Relaxed structures: Fm-3m BaF2(111) on Fm-3m KF(100)

5 cells of BaF2(111) on 6 of KF(100), with [1-21] along [011]; the film is strained by +2.9% and −1.0% in the plane and −0.7% along its normal. The learned potential PET-MAD placed the film on the substrate, for up to three pairs of terminations. DFT then relaxed up to 6 Å on each side of the interface, with the rest of the substrate held and the rest of the film rigid, and the same atoms of each slab alone.

The interface (30 Ba, 102 F and 42 K atoms), relaxed in r2SCAN+rVV10:
174
Lattice="-7.4622 0 0 -3.7311 -11.1933 0 0 0 51.2" pbc="T T F"
F -9.328 -9.329 6.881
F -5.597 -9.329 6.881
K -7.462 -7.463 6.859
K -3.731 -7.463 6.859
F -5.597 -5.598 6.881
F -1.866 -5.598 6.881
K -7.462 -3.731 6.859
K -3.731 -3.731 6.859
F -5.597 -1.867 6.881
F -1.866 -1.867 6.881
K -3.731 0 6.859
K 0 0 6.859
F -11.19 -11.188 9.492
F -7.459 -11.188 9.492
K -9.319 -9.32 9.505
K -5.588 -9.32 9.505
F -7.459 -7.457 9.492
F -3.727 -7.457 9.492
K -9.319 -5.589 9.505
K -5.588 -5.589 9.505
F -7.459 -3.726 9.492
F -3.727 -3.726 9.492
K -5.588 -1.858 9.505
K -1.857 -1.858 9.505
F -9.328 -9.328 12.148
F -5.597 -9.328 12.148
K -7.462 -7.462 12.148
K -3.731 -7.462 12.148
F -5.597 -5.597 12.148
F -1.866 -5.597 12.148
K -7.462 -3.731 12.148
K -3.731 -3.731 12.148
F -5.597 -1.866 12.148
F -1.866 -1.866 12.148
K -3.731 0 12.148
K 0 0 12.148
K -9.328 -9.328 14.787
K -5.597 -9.328 14.787
F -7.462 -7.462 14.787
F -3.731 -7.462 14.787
K -5.597 -5.597 14.787
K -1.866 -5.597 14.787
F -7.462 -3.731 14.787
F -3.731 -3.731 14.787
K -5.597 -1.866 14.787
K -1.866 -1.866 14.787
F -3.731 0 14.787
F 0 0 14.787
F -9.328 -9.328 17.425
F -5.597 -9.328 17.425
K -7.462 -7.462 17.425
K -3.731 -7.462 17.425
F -5.597 -5.597 17.425
F -1.866 -5.597 17.425
K -7.462 -3.731 17.425
K -3.731 -3.731 17.425
F -5.597 -1.866 17.425
F -1.866 -1.866 17.425
K -3.731 0 17.425
K 0 0 17.425
F -7.429 -11.192 20.021
F -3.711 -3.745 20.046
K -5.599 -1.865 20.035
K -9.328 -9.346 20.055
K -5.601 -9.318 20.099
F -7.452 -7.455 20.066
F -3.747 -7.469 20.092
K -9.333 -5.621 20.103
K -5.598 -5.581 20.098
F -7.492 -3.732 20.101
K -1.874 -1.877 20.092
F -0.039 -0.002 20.108
K -7.454 -11.187 22.632
F -9.299 -9.397 22.62
F -5.548 -1.83 22.566
K -3.736 -7.538 22.723
K -7.458 -7.419 22.69
K -3.722 -3.753 22.661
K -7.473 -3.652 22.737
K -0.016 -0.024 22.743
F -9.345 -5.686 22.837
F -5.6 -5.492 22.765
F -5.634 -9.282 22.894
F -1.911 -1.88 22.891
F -7.106 -2.11 25.047
F -3.371 -8.774 25.089
F -7.108 -6.626 25.145
F -7.125 -11.063 25.158
F -3.383 -4.286 25.159
Ba -5.856 -8.847 25.84
Ba -2.126 -2.077 25.84
Ba -9.579 -11.035 25.93
Ba -9.586 -6.521 25.866
Ba -5.853 -4.378 25.885
F -4.611 -11.054 26.744
F -8.347 -4.32 26.747
F -8.377 -8.809 26.765
F -4.625 -6.579 26.751
F -4.659 -2.095 26.764
F -9.576 -11.041 28.525
F -5.84 -8.817 28.511
F -9.571 -6.553 28.509
F -5.842 -4.345 28.509
F -2.112 -2.087 28.513
Ba -4.627 -11.047 29.409
Ba -8.348 -8.796 29.404
Ba -4.619 -6.581 29.402
Ba -8.354 -4.324 29.402
Ba -4.617 -2.099 29.402
F -7.13 -11.047 30.285
F -3.399 -8.808 30.285
F -7.13 -6.569 30.285
F -3.399 -4.331 30.285
F -7.13 -2.092 30.285
F -4.604 -11.045 32.071
F -8.335 -8.806 32.071
F -4.604 -6.567 32.071
F -8.335 -4.329 32.071
F -4.604 -2.09 32.071
Ba -7.111 -11.046 32.943
Ba -3.38 -8.807 32.943
Ba -7.111 -6.568 32.943
Ba -3.38 -4.33 32.943
Ba -7.111 -2.091 32.943
F -9.617 -11.047 33.815
F -5.886 -8.808 33.815
F -9.617 -6.569 33.815
F -5.886 -4.331 33.815
F -2.155 -2.092 33.815
F -7.092 -11.045 35.601
F -3.361 -8.806 35.601
F -7.092 -6.567 35.601
F -3.361 -4.329 35.601
F -7.092 -2.09 35.601
Ba -9.598 -11.046 36.474
Ba -5.867 -8.807 36.474
Ba -9.598 -6.568 36.474
Ba -5.867 -4.33 36.474
Ba -2.136 -2.091 36.474
F -4.642 -11.047 37.346
F -8.373 -8.808 37.346
F -4.642 -6.569 37.346
F -8.373 -4.331 37.346
F -4.642 -2.092 37.346
F -9.579 -11.045 39.132
F -5.848 -8.806 39.132
F -9.579 -6.567 39.132
F -5.848 -4.329 39.132
F -2.117 -2.09 39.132
Ba -4.631 -11.046 40.015
Ba -8.363 -8.807 40.015
Ba -4.631 -6.569 40.015
Ba -8.363 -4.33 40.015
Ba -4.632 -2.091 40.015
F -7.135 -11.044 40.909
F -3.403 -8.806 40.909
F -7.135 -6.567 40.909
F -3.403 -4.328 40.909
F -7.135 -2.09 40.909
F -4.614 -11.047 42.651
F -8.345 -8.808 42.651
F -4.614 -6.569 42.651
F -8.345 -4.331 42.651
F -4.614 -2.092 42.651
Ba -7.119 -11.049 43.541
Ba -3.388 -8.81 43.541
Ba -7.119 -6.572 43.541
Ba -3.388 -4.333 43.541
Ba -7.119 -2.095 43.541
F -9.616 -11.045 44.342
F -5.884 -8.806 44.342
F -9.616 -6.567 44.342
F -5.884 -4.329 44.342
F -2.153 -2.09 44.342

The strained slab of Fm-3m BaF2(111) alone (30 Ba and 60 F atoms), relaxed in r2SCAN+rVV10:
90
Lattice="-7.4622 0 0 -3.7311 -11.1933 0 0 0 33.6" pbc="T T F"
F -7.088 -11.051 7.167
F -3.359 -8.812 7.173
F -7.09 -6.573 7.169
F -3.359 -4.335 7.169
F -7.089 -2.095 7.174
Ba -9.591 -11.051 7.97
Ba -5.86 -8.813 7.969
Ba -9.592 -6.573 7.969
Ba -5.86 -4.336 7.969
Ba -2.128 -2.096 7.968
F -4.633 -11.051 8.859
F -8.363 -8.813 8.857
F -4.632 -6.572 8.857
F -8.363 -4.336 8.858
F -4.632 -2.095 8.857
F -9.575 -11.047 10.599
F -5.842 -8.807 10.6
F -9.575 -6.571 10.6
F -5.842 -4.328 10.599
F -2.111 -2.093 10.599
Ba -4.62 -11.047 11.494
Ba -8.352 -8.808 11.494
Ba -4.621 -6.57 11.494
Ba -8.352 -4.331 11.494
Ba -4.62 -2.093 11.493
F -7.13 -11.047 12.376
F -3.399 -8.808 12.376
F -7.13 -6.569 12.376
F -3.399 -4.331 12.376
F -7.13 -2.092 12.376
F -4.604 -11.045 14.162
F -8.335 -8.806 14.162
F -4.604 -6.567 14.162
F -8.335 -4.329 14.162
F -4.604 -2.09 14.162
Ba -7.111 -11.046 15.035
Ba -3.38 -8.807 15.035
Ba -7.111 -6.568 15.035
Ba -3.38 -4.33 15.035
Ba -7.111 -2.091 15.035
F -9.617 -11.047 15.907
F -5.886 -8.808 15.907
F -9.617 -6.569 15.907
F -5.886 -4.331 15.907
F -2.155 -2.092 15.907
F -7.092 -11.045 17.693
F -3.361 -8.806 17.693
F -7.092 -6.567 17.693
F -3.361 -4.329 17.693
F -7.092 -2.09 17.693
Ba -9.598 -11.046 18.566
Ba -5.867 -8.807 18.566
Ba -9.598 -6.568 18.566
Ba -5.867 -4.33 18.566
Ba -2.136 -2.091 18.566
F -4.642 -11.047 19.438
F -8.373 -8.808 19.438
F -4.642 -6.569 19.438
F -8.373 -4.331 19.438
F -4.642 -2.092 19.438
F -9.579 -11.045 21.224
F -5.848 -8.806 21.224
F -9.579 -6.567 21.224
F -5.848 -4.329 21.224
F -2.117 -2.09 21.224
Ba -4.631 -11.046 22.107
Ba -8.363 -8.807 22.107
Ba -4.631 -6.569 22.107
Ba -8.363 -4.33 22.107
Ba -4.632 -2.091 22.107
F -7.135 -11.044 23
F -3.403 -8.806 23
F -7.135 -6.567 23
F -3.403 -4.328 23
F -7.135 -2.09 23
F -4.614 -11.047 24.743
F -8.345 -8.808 24.743
F -4.614 -6.569 24.743
F -8.345 -4.331 24.743
F -4.614 -2.092 24.743
Ba -7.119 -11.049 25.633
Ba -3.388 -8.81 25.633
Ba -7.119 -6.572 25.633
Ba -3.388 -4.333 25.633
Ba -7.119 -2.095 25.633
F -9.616 -11.045 26.433
F -5.884 -8.806 26.433
F -9.616 -6.567 26.433
F -5.884 -4.329 26.433
F -2.153 -2.09 26.433
